Relaxed structures from a DFT study of these cases:
- a 2-atom Pt cluster on Ru(0001), with a full layer of H in fcc hollows
- a single Pt adatom on Ru(0001), with a full layer of H in fcc hollows
- a 3-atom Pt cluster on Ru(0001), with a full layer of H in fcc hollows

They can include metastable forms and reference structures, such as a clean host or a free molecule. Learned potentials proposed many of the starting structures, and made any amorphous part.

A slab (H16PtRu64), relaxed in r2SCAN+rVV10 with the first 32 atoms held:
81
Lattice="10.788 0 0 -5.394 9.3427 0 0 0 25.9" pbc="T T F"
Ru -0.002 1.559 2
Ru 2.695 1.559 2
Ru 5.392 1.559 2
Ru 8.089 1.559 2
Ru -1.35 3.894 2
Ru 1.347 3.894 2
Ru 4.044 3.894 2
Ru 6.741 3.894 2
Ru -2.699 6.23 2
Ru -0.002 6.23 2
Ru 2.695 6.23 2
Ru 5.392 6.23 2
Ru -4.047 8.566 2
Ru -1.35 8.566 2
Ru 1.347 8.566 2
Ru 4.044 8.566 2
Ru 1.347 0.78 4.126
Ru 4.044 0.78 4.126
Ru 6.741 0.78 4.126
Ru 9.438 0.78 4.126
Ru -0.002 3.116 4.126
Ru 2.695 3.116 4.126
Ru 5.392 3.116 4.126
Ru 8.089 3.116 4.126
Ru -1.35 5.452 4.126
Ru 1.347 5.452 4.126
Ru 4.044 5.452 4.126
Ru 6.741 5.452 4.126
Ru -2.699 7.787 4.126
Ru -0.002 7.787 4.126
Ru 2.695 7.787 4.126
Ru 5.392 7.787 4.126
Ru 0 1.559 6.237
Ru 2.702 1.554 6.233
Ru 5.39 1.554 6.206
Ru 8.094 1.553 6.236
Ru 1.353 3.893 6.248
Ru 4.038 3.904 6.225
Ru 6.74 3.907 6.232
Ru -2.697 6.235 6.235
Ru 0 6.231 6.222
Ru 2.696 6.237 6.228
Ru 5.395 6.237 6.229
Ru -4.042 8.57 6.23
Ru -1.348 8.566 6.23
Ru 1.348 8.562 6.238
Ru 4.047 8.565 6.232
Ru -1.361 3.89 6.262
Ru 1.345 0.792 8.342
Ru 6.75 0.805 8.316
Ru 9.452 0.79 8.347
Ru 2.688 3.125 8.315
Ru 5.408 3.135 8.268
Ru 8.072 3.109 8.341
Ru 4.045 5.447 8.339
Ru -1.347 5.461 8.346
Ru 1.349 5.467 8.34
Ru 6.756 5.474 8.345
Ru -2.697 7.787 8.343
Ru 0.002 7.761 8.341
Ru 2.702 7.795 8.342
Ru 5.395 7.792 8.347
Ru 4.072 0.85 8.432
Ru 0.006 3.121 8.354
H 5.393 4.687 9.344
H 0 0.003 9.376
H 2.735 0.024 9.355
H 8.104 0.015 9.352
H -1.336 2.327 9.376
H 1.354 2.33 9.385
H -2.696 4.697 9.37
H -0.003 4.673 9.375
H 2.718 4.674 9.374
H -4.048 7.017 9.385
H -1.348 7.033 9.392
H 1.352 7.039 9.39
H 4.046 7.006 9.37
H -0.061 9.255 9.363
H 4.093 1.555 10.023
Pt 5.827 1.928 10.46
H 7.131 2.53 11.119

A slab (H16PtRu64), relaxed in r2SCAN+rVV10 with the first 32 atoms held:
81
Lattice="10.788 0 0 -5.394 9.3427 0 0 0 25.9" pbc="T T F"
Ru -0.002 1.559 2
Ru 2.695 1.559 2
Ru 5.392 1.559 2
Ru 8.089 1.559 2
Ru -1.35 3.894 2
Ru 1.347 3.894 2
Ru 4.044 3.894 2
Ru 6.741 3.894 2
Ru -2.699 6.23 2
Ru -0.002 6.23 2
Ru 2.695 6.23 2
Ru 5.392 6.23 2
Ru -4.047 8.566 2
Ru -1.35 8.566 2
Ru 1.347 8.566 2
Ru 4.044 8.566 2
Ru 1.347 0.78 4.126
Ru 4.044 0.78 4.126
Ru 6.741 0.78 4.126
Ru 9.438 0.78 4.126
Ru -0.002 3.116 4.126
Ru 2.695 3.116 4.126
Ru 5.392 3.116 4.126
Ru 8.089 3.116 4.126
Ru -1.35 5.452 4.126
Ru 1.347 5.452 4.126
Ru 4.044 5.452 4.126
Ru 6.741 5.452 4.126
Ru -2.699 7.787 4.126
Ru -0.002 7.787 4.126
Ru 2.695 7.787 4.126
Ru 5.392 7.787 4.126
Ru -0.009 1.558 6.236
Ru 2.706 1.553 6.232
Ru 5.397 1.554 6.229
Ru 8.087 1.557 6.232
Ru -1.353 3.894 6.238
Ru 1.344 3.898 6.205
Ru 4.054 3.895 6.225
Ru 6.746 3.891 6.227
Ru -2.699 6.228 6.221
Ru -0.002 6.228 6.23
Ru 2.689 6.227 6.233
Ru 5.387 6.225 6.248
Ru -1.347 8.562 6.235
Ru 1.347 8.559 6.23
Ru 4.043 8.564 6.238
Ru -4.047 8.578 6.262
Ru 1.349 0.799 8.34
Ru 4.056 0.756 8.345
Ru 6.744 0.776 8.346
Ru 9.44 0.763 8.348
Ru 0.018 3.096 8.318
Ru 2.703 3.094 8.268
Ru 5.389 3.116 8.339
Ru 8.091 3.107 8.343
Ru 6.754 5.443 8.34
Ru -1.377 5.464 8.341
Ru 4.054 5.453 8.316
Ru -2.692 7.779 8.346
Ru -0.004 7.787 8.342
Ru 2.707 7.783 8.342
Ru 1.394 5.394 8.434
Ru 5.393 7.779 8.354
H 4.055 2.33 9.344
H 5.399 0 9.385
H 8.091 0.001 9.376
H 6.738 2.337 9.372
H 9.443 2.32 9.352
H -2.674 4.654 9.391
H 5.383 4.654 9.373
H -0.052 4.771 9.359
H -4.048 7.01 9.375
H -1.329 6.994 9.393
H 1.346 6.963 9.356
H 4.033 7.005 9.386
H -2.679 9.331 9.37
H 5.375 9.337 9.378
H 1.971 5.037 10.033
Pt 1.455 3.339 10.461
H 1.332 1.908 11.118

A slab (H16PtRu64), relaxed in RPBE with the first 32 atoms held:
81
Lattice="10.788 0 0 -5.394 9.3427 0 0 0 25.9" pbc="T T F"
Ru -0.002 1.559 2
Ru 2.695 1.559 2
Ru 5.392 1.559 2
Ru 8.089 1.559 2
Ru -1.35 3.894 2
Ru 1.347 3.894 2
Ru 4.044 3.894 2
Ru 6.741 3.894 2
Ru -2.699 6.23 2
Ru -0.002 6.23 2
Ru 2.695 6.23 2
Ru 5.392 6.23 2
Ru -4.047 8.566 2
Ru -1.35 8.566 2
Ru 1.347 8.566 2
Ru 4.044 8.566 2
Ru 1.347 0.78 4.126
Ru 4.044 0.78 4.126
Ru 6.741 0.78 4.126
Ru 9.438 0.78 4.126
Ru -0.002 3.116 4.126
Ru 2.695 3.116 4.126
Ru 5.392 3.116 4.126
Ru 8.089 3.116 4.126
Ru -1.35 5.452 4.126
Ru 1.347 5.452 4.126
Ru 4.044 5.452 4.126
Ru 6.741 5.452 4.126
Ru -2.699 7.787 4.126
Ru -0.002 7.787 4.126
Ru 2.695 7.787 4.126
Ru 5.392 7.787 4.126
Ru -0.007 1.559 6.286
Ru 2.703 1.556 6.283
Ru 5.397 1.554 6.275
Ru 8.087 1.557 6.279
Ru -1.351 3.894 6.29
Ru 1.345 3.898 6.258
Ru 4.05 3.894 6.278
Ru 6.746 3.891 6.274
Ru -2.698 6.227 6.269
Ru -0.002 6.228 6.277
Ru 2.688 6.226 6.281
Ru 5.387 6.225 6.298
Ru -4.046 8.576 6.31
Ru -1.347 8.562 6.283
Ru 1.347 8.56 6.277
Ru 4.043 8.563 6.286
Ru 1.349 0.79 8.427
Ru 4.053 0.76 8.437
Ru 6.744 0.775 8.439
Ru 9.442 0.766 8.44
Ru 0.016 3.099 8.421
Ru 2.7 3.098 8.375
Ru 5.39 3.115 8.431
Ru 8.09 3.107 8.434
Ru 6.753 5.444 8.435
Ru -1.369 5.458 8.432
Ru 4.054 5.451 8.405
Ru -2.692 7.779 8.44
Ru -0.001 7.786 8.433
Ru 2.704 7.783 8.433
Ru 5.394 7.779 8.447
Ru 1.387 5.403 8.549
H 8.09 0.001 9.487
H 4.056 2.333 9.46
H 6.739 2.335 9.485
H 9.438 2.319 9.468
H -2.673 4.654 9.498
H 5.381 4.652 9.483
H -0.057 4.768 9.502
H -4.047 7.01 9.491
H -1.329 6.993 9.499
H 1.345 6.977 9.486
H 4.033 7.005 9.492
H -2.679 9.333 9.483
H 0.005 9.342 9.493
H 5.375 9.339 9.49
H 1.99 5.057 10.161
Pt 1.452 3.366 10.63
H 1.345 1.968 11.383

A slab (H16PtRu64), relaxed in PBEsol with the first 32 atoms held:
81
Lattice="10.788 0 0 -5.394 9.3427 0 0 0 25.9" pbc="T T F"
Ru -0.002 1.559 2
Ru 2.695 1.559 2
Ru 5.392 1.559 2
Ru 8.089 1.559 2
Ru -1.35 3.894 2
Ru 1.347 3.894 2
Ru 4.044 3.894 2
Ru 6.741 3.894 2
Ru -2.699 6.23 2
Ru -0.002 6.23 2
Ru 2.695 6.23 2
Ru 5.392 6.23 2
Ru -4.047 8.566 2
Ru -1.35 8.566 2
Ru 1.347 8.566 2
Ru 4.044 8.566 2
Ru 1.347 0.78 4.126
Ru 4.044 0.78 4.126
Ru 6.741 0.78 4.126
Ru 9.438 0.78 4.126
Ru -0.002 3.116 4.126
Ru 2.695 3.116 4.126
Ru 5.392 3.116 4.126
Ru 8.089 3.116 4.126
Ru -1.35 5.452 4.126
Ru 1.347 5.452 4.126
Ru 4.044 5.452 4.126
Ru 6.741 5.452 4.126
Ru -2.699 7.787 4.126
Ru -0.002 7.787 4.126
Ru 2.695 7.787 4.126
Ru 5.392 7.787 4.126
Ru -0.008 1.558 6.229
Ru 2.704 1.554 6.226
Ru 5.397 1.554 6.222
Ru 8.087 1.557 6.224
Ru -1.354 3.895 6.23
Ru 1.345 3.898 6.201
Ru 4.053 3.896 6.22
Ru 6.746 3.891 6.22
Ru -2.699 6.228 6.215
Ru -0.003 6.228 6.223
Ru 2.69 6.226 6.226
Ru 5.386 6.225 6.239
Ru -1.347 8.562 6.228
Ru 1.347 8.559 6.223
Ru 4.042 8.564 6.229
Ru -4.047 8.579 6.251
Ru 1.348 0.798 8.331
Ru 4.054 0.759 8.33
Ru 6.743 0.776 8.333
Ru 9.44 0.765 8.332
Ru 0.007 3.098 8.304
Ru 2.708 3.095 8.262
Ru 5.389 3.116 8.325
Ru 8.089 3.108 8.328
Ru 6.751 5.444 8.326
Ru -1.374 5.461 8.329
Ru 4.055 5.454 8.307
Ru -2.693 7.781 8.332
Ru -0.004 7.788 8.33
Ru 2.705 7.783 8.329
Ru 5.393 7.781 8.338
Ru 1.387 5.398 8.405
H 4.054 2.33 9.341
H 9.439 2.318 9.345
H 1.346 6.96 9.348
H 5.399 -0.001 9.371
H 8.089 0 9.362
H 6.737 2.336 9.358
H -2.678 4.656 9.374
H 5.385 4.654 9.36
H -0.044 4.762 9.368
H -4.048 7.01 9.361
H -1.332 6.996 9.377
H 4.035 7.008 9.371
H -2.679 9.334 9.361
H 5.374 9.34 9.367
H 1.998 5.04 10.002
Pt 1.442 3.356 10.43
H 1.337 1.93 11.12

A slab (H16Pt2Ru64), relaxed in r2SCAN+rVV10 with the first 32 atoms held:
82
Lattice="10.788 0 0 -5.394 9.3427 0 0 0 25.9" pbc="T T F"
Ru -0.002 1.559 2
Ru 2.695 1.559 2
Ru 5.392 1.559 2
Ru 8.089 1.559 2
Ru -1.35 3.894 2
Ru 1.347 3.894 2
Ru 4.044 3.894 2
Ru 6.741 3.894 2
Ru -2.699 6.23 2
Ru -0.002 6.23 2
Ru 2.695 6.23 2
Ru 5.392 6.23 2
Ru -4.047 8.566 2
Ru -1.35 8.566 2
Ru 1.347 8.566 2
Ru 4.044 8.566 2
Ru 1.347 0.78 4.126
Ru 4.044 0.78 4.126
Ru 6.741 0.78 4.126
Ru 9.438 0.78 4.126
Ru -0.002 3.116 4.126
Ru 2.695 3.116 4.126
Ru 5.392 3.116 4.126
Ru 8.089 3.116 4.126
Ru -1.35 5.452 4.126
Ru 1.347 5.452 4.126
Ru 4.044 5.452 4.126
Ru 6.741 5.452 4.126
Ru -2.699 7.787 4.126
Ru -0.002 7.787 4.126
Ru 2.695 7.787 4.126
Ru 5.392 7.787 4.126
Ru -0.007 1.553 6.245
Ru 5.398 1.56 6.232
Ru 8.088 1.561 6.233
Ru -1.353 3.896 6.23
Ru 1.341 3.892 6.233
Ru 4.05 3.893 6.228
Ru 6.745 3.896 6.221
Ru -2.701 6.226 6.225
Ru -0.008 6.227 6.248
Ru 2.702 6.235 6.227
Ru 5.393 6.225 6.247
Ru -4.051 8.561 6.237
Ru -1.356 8.562 6.235
Ru 1.345 8.565 6.194
Ru 4.042 8.557 6.245
Ru 2.699 1.561 6.268
Ru 6.729 0.744 8.347
Ru 4.032 0.778 8.321
Ru 9.439 0.775 8.32
Ru 0.008 3.122 8.347
Ru 2.693 3.103 8.319
Ru 5.383 3.117 8.327
Ru 8.106 3.119 8.341
Ru -1.349 5.444 8.349
Ru 1.35 5.436 8.29
Ru -2.692 7.79 8.346
Ru 0.006 7.803 8.304
Ru 2.677 7.819 8.346
Ru 5.389 7.802 8.348
Ru 1.342 0.778 8.358
Ru 4.027 5.416 8.356
Ru 6.758 5.45 8.351
H 6.763 2.34 9.309
H 5.442 4.678 9.348
H 1.334 2.348 9.387
H 4.082 2.329 9.379
H 9.406 2.335 9.378
H -0.023 4.68 9.371
H 8.089 4.668 9.39
H -1.325 7.012 9.355
H 6.733 6.989 9.375
H 3.964 7.064 9.433
H -2.679 9.325 9.387
H 5.371 9.329 9.398
H 6.329 0.663 10.135
H 3.503 4.787 10.148
Pt 1.283 8.422 10.496
Pt 2.53 6.048 10.555
H 1.399 6.973 11.48
H 2.084 5.025 11.647

A slab (H16Pt2Ru64), relaxed in RPBE with the first 32 atoms held:
82
Lattice="10.788 0 0 -5.394 9.3427 0 0 0 25.9" pbc="T T F"
Ru -0.002 1.559 2
Ru 2.695 1.559 2
Ru 5.392 1.559 2
Ru 8.089 1.559 2
Ru -1.35 3.894 2
Ru 1.347 3.894 2
Ru 4.044 3.894 2
Ru 6.741 3.894 2
Ru -2.699 6.23 2
Ru -0.002 6.23 2
Ru 2.695 6.23 2
Ru 5.392 6.23 2
Ru -4.047 8.566 2
Ru -1.35 8.566 2
Ru 1.347 8.566 2
Ru 4.044 8.566 2
Ru 1.347 0.78 4.126
Ru 4.044 0.78 4.126
Ru 6.741 0.78 4.126
Ru 9.438 0.78 4.126
Ru -0.002 3.116 4.126
Ru 2.695 3.116 4.126
Ru 5.392 3.116 4.126
Ru 8.089 3.116 4.126
Ru -1.35 5.452 4.126
Ru 1.347 5.452 4.126
Ru 4.044 5.452 4.126
Ru 6.741 5.452 4.126
Ru -2.699 7.787 4.126
Ru -0.002 7.787 4.126
Ru 2.695 7.787 4.126
Ru 5.392 7.787 4.126
Ru 1.346 8.565 6.246
Ru -0.007 1.553 6.293
Ru 2.699 1.562 6.317
Ru 5.399 1.559 6.281
Ru 8.088 1.56 6.282
Ru -1.353 3.895 6.277
Ru 1.342 3.894 6.283
Ru 4.05 3.895 6.277
Ru 6.745 3.896 6.267
Ru -2.701 6.227 6.272
Ru -0.006 6.228 6.3
Ru 2.702 6.235 6.278
Ru 5.391 6.225 6.297
Ru -4.052 8.561 6.284
Ru -1.354 8.561 6.284
Ru 4.04 8.557 6.295
Ru 4.033 0.777 8.41
Ru 9.439 0.775 8.409
Ru 0.007 3.122 8.439
Ru 2.693 3.102 8.409
Ru 5.384 3.117 8.416
Ru 8.105 3.119 8.431
Ru -1.349 5.444 8.44
Ru 1.353 5.437 8.388
Ru 6.757 5.45 8.441
Ru -2.693 7.79 8.437
Ru 0.005 7.802 8.401
Ru 2.678 7.817 8.449
Ru 5.389 7.8 8.44
Ru 6.731 0.747 8.452
Ru 1.342 0.777 8.451
Ru 4.028 5.417 8.46
H 6.762 2.347 9.43
H 1.334 2.348 9.497
H 4.083 2.328 9.484
H 9.404 2.334 9.487
H -0.023 4.68 9.482
H 5.447 4.674 9.465
H 8.089 4.668 9.5
H -1.329 7.011 9.468
H 6.733 6.988 9.487
H -2.677 9.325 9.498
H 5.37 9.328 9.507
H 3.968 7.066 9.559
H 6.328 0.687 10.263
H 3.522 4.774 10.285
Pt 2.546 6.037 10.717
Pt 1.274 8.439 10.651
H 1.423 6.986 11.653
H 2.151 5.03 11.861

A slab (H16Pt2Ru64), relaxed in PBEsol with the first 32 atoms held:
82
Lattice="10.788 0 0 -5.394 9.3427 0 0 0 25.9" pbc="T T F"
Ru -0.002 1.559 2
Ru 2.695 1.559 2
Ru 5.392 1.559 2
Ru 8.089 1.559 2
Ru -1.35 3.894 2
Ru 1.347 3.894 2
Ru 4.044 3.894 2
Ru 6.741 3.894 2
Ru -2.699 6.23 2
Ru -0.002 6.23 2
Ru 2.695 6.23 2
Ru 5.392 6.23 2
Ru -4.047 8.566 2
Ru -1.35 8.566 2
Ru 1.347 8.566 2
Ru 4.044 8.566 2
Ru 1.347 0.78 4.126
Ru 4.044 0.78 4.126
Ru 6.741 0.78 4.126
Ru 9.438 0.78 4.126
Ru -0.002 3.116 4.126
Ru 2.695 3.116 4.126
Ru 5.392 3.116 4.126
Ru 8.089 3.116 4.126
Ru -1.35 5.452 4.126
Ru 1.347 5.452 4.126
Ru 4.044 5.452 4.126
Ru 6.741 5.452 4.126
Ru -2.699 7.787 4.126
Ru -0.002 7.787 4.126
Ru 2.695 7.787 4.126
Ru 5.392 7.787 4.126
Ru -0.008 1.553 6.236
Ru 5.398 1.56 6.228
Ru 8.089 1.56 6.227
Ru -1.354 3.895 6.223
Ru 1.343 3.893 6.228
Ru 4.05 3.894 6.224
Ru 6.744 3.895 6.215
Ru -2.701 6.227 6.219
Ru -0.007 6.227 6.242
Ru 2.701 6.234 6.222
Ru 5.393 6.226 6.239
Ru -4.051 8.561 6.227
Ru -1.355 8.562 6.229
Ru 1.345 8.566 6.194
Ru 4.043 8.559 6.236
Ru 2.699 1.562 6.257
Ru 6.73 0.749 8.337
Ru 1.343 0.778 8.339
Ru 4.031 0.777 8.309
Ru 9.441 0.775 8.308
Ru 0.007 3.122 8.33
Ru 2.692 3.102 8.308
Ru 5.383 3.117 8.316
Ru 8.104 3.118 8.327
Ru -1.35 5.444 8.333
Ru 1.347 5.433 8.282
Ru 4.03 5.419 8.346
Ru 6.757 5.449 8.335
Ru -2.693 7.791 8.329
Ru 0.001 7.801 8.294
Ru 2.683 7.818 8.326
Ru 5.392 7.802 8.332
H 6.761 2.336 9.31
H 5.435 4.678 9.344
H -1.33 7.011 9.345
H 1.332 2.345 9.372
H 4.079 2.329 9.364
H 9.409 2.336 9.362
H -0.024 4.678 9.362
H 8.089 4.667 9.373
H 6.735 6.99 9.36
H 3.981 7.068 9.424
H -2.683 9.326 9.372
H 5.376 9.33 9.38
H 6.309 0.677 10.116
H 3.485 4.772 10.118
Pt 2.535 6.071 10.521
Pt 1.288 8.423 10.462
H 1.399 6.977 11.464
H 2.147 5.072 11.673

A slab (H16Pt3Ru64), relaxed in r2SCAN+rVV10 with the first 32 atoms held:
83
Lattice="10.788 0 0 -5.394 9.3427 0 0 0 25.9" pbc="T T F"
Ru -0.002 1.559 2
Ru 2.695 1.559 2
Ru 5.392 1.559 2
Ru 8.089 1.559 2
Ru -1.35 3.894 2
Ru 1.347 3.894 2
Ru 4.044 3.894 2
Ru 6.741 3.894 2
Ru -2.699 6.23 2
Ru -0.002 6.23 2
Ru 2.695 6.23 2
Ru 5.392 6.23 2
Ru -4.047 8.566 2
Ru -1.35 8.566 2
Ru 1.347 8.566 2
Ru 4.044 8.566 2
Ru 1.347 0.78 4.126
Ru 4.044 0.78 4.126
Ru 6.741 0.78 4.126
Ru 9.438 0.78 4.126
Ru -0.002 3.116 4.126
Ru 2.695 3.116 4.126
Ru 5.392 3.116 4.126
Ru 8.089 3.116 4.126
Ru -1.35 5.452 4.126
Ru 1.347 5.452 4.126
Ru 4.044 5.452 4.126
Ru 6.741 5.452 4.126
Ru -2.699 7.787 4.126
Ru -0.002 7.787 4.126
Ru 2.695 7.787 4.126
Ru 5.392 7.787 4.126
Ru -0.002 1.555 6.239
Ru 2.698 1.555 6.23
Ru 5.389 1.555 6.23
Ru 8.089 1.555 6.239
Ru 1.349 3.897 6.232
Ru 4.043 3.904 6.245
Ru 6.738 3.897 6.231
Ru -2.701 6.23 6.235
Ru 0.001 6.23 6.235
Ru 2.699 6.233 6.225
Ru 5.388 6.233 6.224
Ru -4.055 8.561 6.249
Ru -1.351 8.567 6.23
Ru 1.353 8.561 6.249
Ru 4.043 8.561 6.225
Ru -1.351 3.893 6.285
Ru 1.35 0.795 8.309
Ru 4.043 0.791 8.321
Ru 6.736 0.795 8.309
Ru 9.438 0.788 8.349
Ru -0.008 3.116 8.327
Ru 2.664 3.105 8.337
Ru 5.423 3.105 8.337
Ru 8.095 3.116 8.327
Ru -1.351 5.429 8.319
Ru 1.34 5.445 8.326
Ru 6.748 5.445 8.326
Ru 4.043 5.476 8.339
Ru -2.685 7.762 8.339
Ru -0.016 7.762 8.339
Ru 2.713 7.791 8.347
Ru 5.374 7.791 8.347
H 2.731 4.687 9.332
H 5.356 4.686 9.331
H 1.396 7.012 9.329
H 6.69 7.012 9.329
H 9.437 2.307 9.393
H 0.019 4.688 9.389
H 8.068 4.689 9.389
H 4.043 7.016 9.402
H -5.38 9.338 9.369
H 2.678 9.338 9.368
H 2.212 3.015 10.139
H 5.865 3.018 10.141
H -2.509 7.424 10.2
H -0.194 7.421 10.198
Pt 2.616 1.459 10.508
Pt 5.47 1.46 10.508
Pt -1.35 8.519 10.613
H -2.646 9.341 11.465
H -0.05 9.339 11.463

A slab (H16Pt3Ru64), relaxed in RPBE with the first 32 atoms held:
83
Lattice="10.788 0 0 -5.394 9.3427 0 0 0 25.9" pbc="T T F"
Ru -0.002 1.559 2
Ru 2.695 1.559 2
Ru 5.392 1.559 2
Ru 8.089 1.559 2
Ru -1.35 3.894 2
Ru 1.347 3.894 2
Ru 4.044 3.894 2
Ru 6.741 3.894 2
Ru -2.699 6.23 2
Ru -0.002 6.23 2
Ru 2.695 6.23 2
Ru 5.392 6.23 2
Ru -4.047 8.566 2
Ru -1.35 8.566 2
Ru 1.347 8.566 2
Ru 4.044 8.566 2
Ru 1.347 0.78 4.126
Ru 4.044 0.78 4.126
Ru 6.741 0.78 4.126
Ru 9.438 0.78 4.126
Ru -0.002 3.116 4.126
Ru 2.695 3.116 4.126
Ru 5.392 3.116 4.126
Ru 8.089 3.116 4.126
Ru -1.35 5.452 4.126
Ru 1.347 5.452 4.126
Ru 4.044 5.452 4.126
Ru 6.741 5.452 4.126
Ru -2.699 7.787 4.126
Ru -0.002 7.787 4.126
Ru 2.695 7.787 4.126
Ru 5.392 7.787 4.126
Ru -0.001 1.555 6.286
Ru 2.699 1.555 6.283
Ru 5.388 1.555 6.283
Ru 8.088 1.555 6.286
Ru -1.35 3.893 6.335
Ru 1.351 3.896 6.28
Ru 4.044 3.901 6.295
Ru 6.737 3.896 6.28
Ru -2.701 6.232 6.285
Ru 0.001 6.232 6.285
Ru 2.7 6.232 6.27
Ru 5.388 6.232 6.27
Ru -4.052 8.562 6.299
Ru -1.35 8.568 6.282
Ru 1.351 8.562 6.299
Ru 4.044 8.561 6.271
Ru 1.35 0.795 8.403
Ru 4.044 0.792 8.427
Ru 6.737 0.795 8.403
Ru 9.438 0.786 8.44
Ru -0.007 3.115 8.417
Ru 2.665 3.105 8.44
Ru 5.422 3.105 8.44
Ru 8.095 3.115 8.417
Ru -1.35 5.43 8.408
Ru 1.342 5.446 8.416
Ru 6.746 5.446 8.416
Ru 4.044 5.475 8.428
Ru -2.685 7.763 8.442
Ru -0.016 7.763 8.441
Ru 2.712 7.79 8.437
Ru 5.376 7.791 8.437
H 2.732 4.693 9.448
H 5.355 4.692 9.448
H 1.4 7.009 9.446
H 6.687 7.009 9.446
H 9.438 2.306 9.501
H 0.02 4.688 9.493
H 8.068 4.689 9.493
H 4.043 7.015 9.507
H -5.382 9.336 9.478
H 2.681 9.336 9.478
H 2.205 3.038 10.266
H 5.874 3.041 10.268
H -2.517 7.41 10.327
H -0.185 7.408 10.326
Pt 2.595 1.474 10.665
Pt 5.493 1.474 10.665
Pt -1.35 8.502 10.77
H 2.75 0.006 11.633
H 5.341 0.005 11.631

A slab (H16Pt3Ru64), relaxed in PBEsol with the first 32 atoms held:
83
Lattice="10.788 0 0 -5.394 9.3427 0 0 0 25.9" pbc="T T F"
Ru -0.002 1.559 2
Ru 2.695 1.559 2
Ru 5.392 1.559 2
Ru 8.089 1.559 2
Ru -1.35 3.894 2
Ru 1.347 3.894 2
Ru 4.044 3.894 2
Ru 6.741 3.894 2
Ru -2.699 6.23 2
Ru -0.002 6.23 2
Ru 2.695 6.23 2
Ru 5.392 6.23 2
Ru -4.047 8.566 2
Ru -1.35 8.566 2
Ru 1.347 8.566 2
Ru 4.044 8.566 2
Ru 1.347 0.78 4.126
Ru 4.044 0.78 4.126
Ru 6.741 0.78 4.126
Ru 9.438 0.78 4.126
Ru -0.002 3.116 4.126
Ru 2.695 3.116 4.126
Ru 5.392 3.116 4.126
Ru 8.089 3.116 4.126
Ru -1.35 5.452 4.126
Ru 1.347 5.452 4.126
Ru 4.044 5.452 4.126
Ru 6.741 5.452 4.126
Ru -2.699 7.787 4.126
Ru -0.002 7.787 4.126
Ru 2.695 7.787 4.126
Ru 5.392 7.787 4.126
Ru -0.001 1.556 6.231
Ru 2.697 1.555 6.224
Ru 5.391 1.555 6.224
Ru 8.089 1.556 6.231
Ru 1.349 3.897 6.225
Ru 4.044 3.903 6.237
Ru 6.738 3.897 6.225
Ru -2.701 6.231 6.229
Ru 0.001 6.231 6.229
Ru 2.699 6.233 6.217
Ru 5.388 6.233 6.217
Ru -4.053 8.562 6.242
Ru -1.35 8.566 6.223
Ru 1.352 8.562 6.242
Ru 4.044 8.561 6.218
Ru -1.35 3.893 6.272
Ru 1.347 0.795 8.3
Ru 4.044 0.792 8.302
Ru 6.74 0.796 8.3
Ru 9.438 0.788 8.332
Ru -0.009 3.116 8.314
Ru 2.665 3.109 8.324
Ru 5.422 3.109 8.325
Ru 8.097 3.116 8.314
Ru -1.35 5.429 8.306
Ru 1.341 5.447 8.314
Ru 6.747 5.447 8.314
Ru 4.044 5.476 8.326
Ru -2.688 7.761 8.327
Ru -0.012 7.761 8.327
Ru 2.712 7.791 8.332
Ru 5.375 7.791 8.332
H 2.73 4.684 9.328
H 5.357 4.684 9.328
H 1.393 7.013 9.326
H 6.695 7.013 9.327
H 9.438 2.306 9.378
H 0.019 4.687 9.372
H 8.069 4.687 9.372
H 4.044 7.017 9.384
H -5.384 9.337 9.357
H 2.683 9.337 9.357
H 2.204 3.035 10.12
H 5.876 3.037 10.121
H -2.51 7.413 10.178
H -0.192 7.411 10.177
Pt 2.634 1.468 10.476
Pt 5.453 1.468 10.476
Pt -1.35 8.536 10.571
H 2.748 0.007 11.441
H 5.342 0.006 11.439
